Relaxed surfaces of ScCuTeS (P3m1)

Miller indices refer to the conventional cell with roughly a = 4.0 Å, c = 6.3 Å. A slab's termination, or an adsorbate's site, needn't be the most stable one. Unless it was free, the lattice is the bulk crystal's, which may come from another functional.

A (11-20) slab (7 Cu, 7 S, 7 Sc and 7 Te atoms), relaxed in r2SCAN+rVV10:
28
Lattice="6.349 0 0 0 6.9463 0 0 0 26.9314" pbc="T T F"
Te 1.584 5.717 7.042
S 5.133 1.391 7.668
Sc 6.344 3.5 7.964
Cu 3.183 0.419 8.12
Cu 2.941 4.869 9.047
Sc 0.069 0.076 9.335
Te 2.023 2.368 9.455
S 5.133 4.756 9.659
Te 1.952 5.765 11.378
Cu 3.078 1.133 11.47
S 5.305 1.158 11.492
Sc 0.026 3.468 11.566
Sc 0.148 0.014 13.466
Te 1.997 2.345 13.466
Cu 3.013 4.73 13.466
S 5.246 4.69 13.466
S 5.305 1.158 15.439
Sc 0.026 3.468 15.366
Cu 3.078 1.133 15.461
Te 1.952 5.765 15.553
S 5.133 4.756 17.272
Te 2.023 2.368 17.476
Sc 0.069 0.076 17.596
Cu 2.941 4.869 17.884
Cu 3.183 0.419 18.811
Sc 6.344 3.5 18.967
S 5.133 1.391 19.264
Te 1.584 5.717 19.889

A (11-20) slab (10 Cu, 10 S, 10 Sc and 10 Te atoms), relaxed in r2SCAN+rVV10 with the first 16 atoms held:
40
Lattice="6.349 0 0 0 6.9463 0 0 0 32.9471" pbc="T T F"
Sc 0.018 0 13.466
Te 1.903 2.315 13.466
Cu 3.015 4.631 13.466
S 5.232 4.631 13.466
Cu 3.015 1.158 15.471
S 5.232 1.158 15.471
Sc 0.018 3.473 15.471
Te 1.903 5.789 15.471
Sc 0.018 0 17.476
Te 1.903 2.315 17.476
Cu 3.015 4.631 17.476
S 5.232 4.631 17.476
Cu 3.015 1.158 19.481
S 5.232 1.158 19.481
Sc 0.018 3.473 19.481
Te 1.903 5.789 19.481
Te 1.537 5.693 7.047
S 5.088 1.363 7.669
Sc 6.293 3.475 7.963
Cu 3.139 0.392 8.124
Cu 2.881 4.853 9.066
Sc 0.027 0.044 9.336
Te 1.976 2.345 9.447
S 5.078 4.733 9.657
Te 1.897 5.748 11.409
Cu 3.018 1.117 11.468
S 5.241 1.141 11.482
Sc 6.341 3.445 11.552
Sc 6.341 6.918 21.395
Te 1.897 2.275 21.538
Cu 3.018 4.59 21.479
S 5.241 4.614 21.465
S 5.078 1.26 23.29
Te 1.976 5.818 23.5
Sc 0.027 3.517 23.611
Cu 2.881 1.38 23.881
Cu 3.139 3.865 24.823
Sc 6.293 0.001 24.984
S 5.088 4.836 25.278
Te 1.537 2.22 25.901
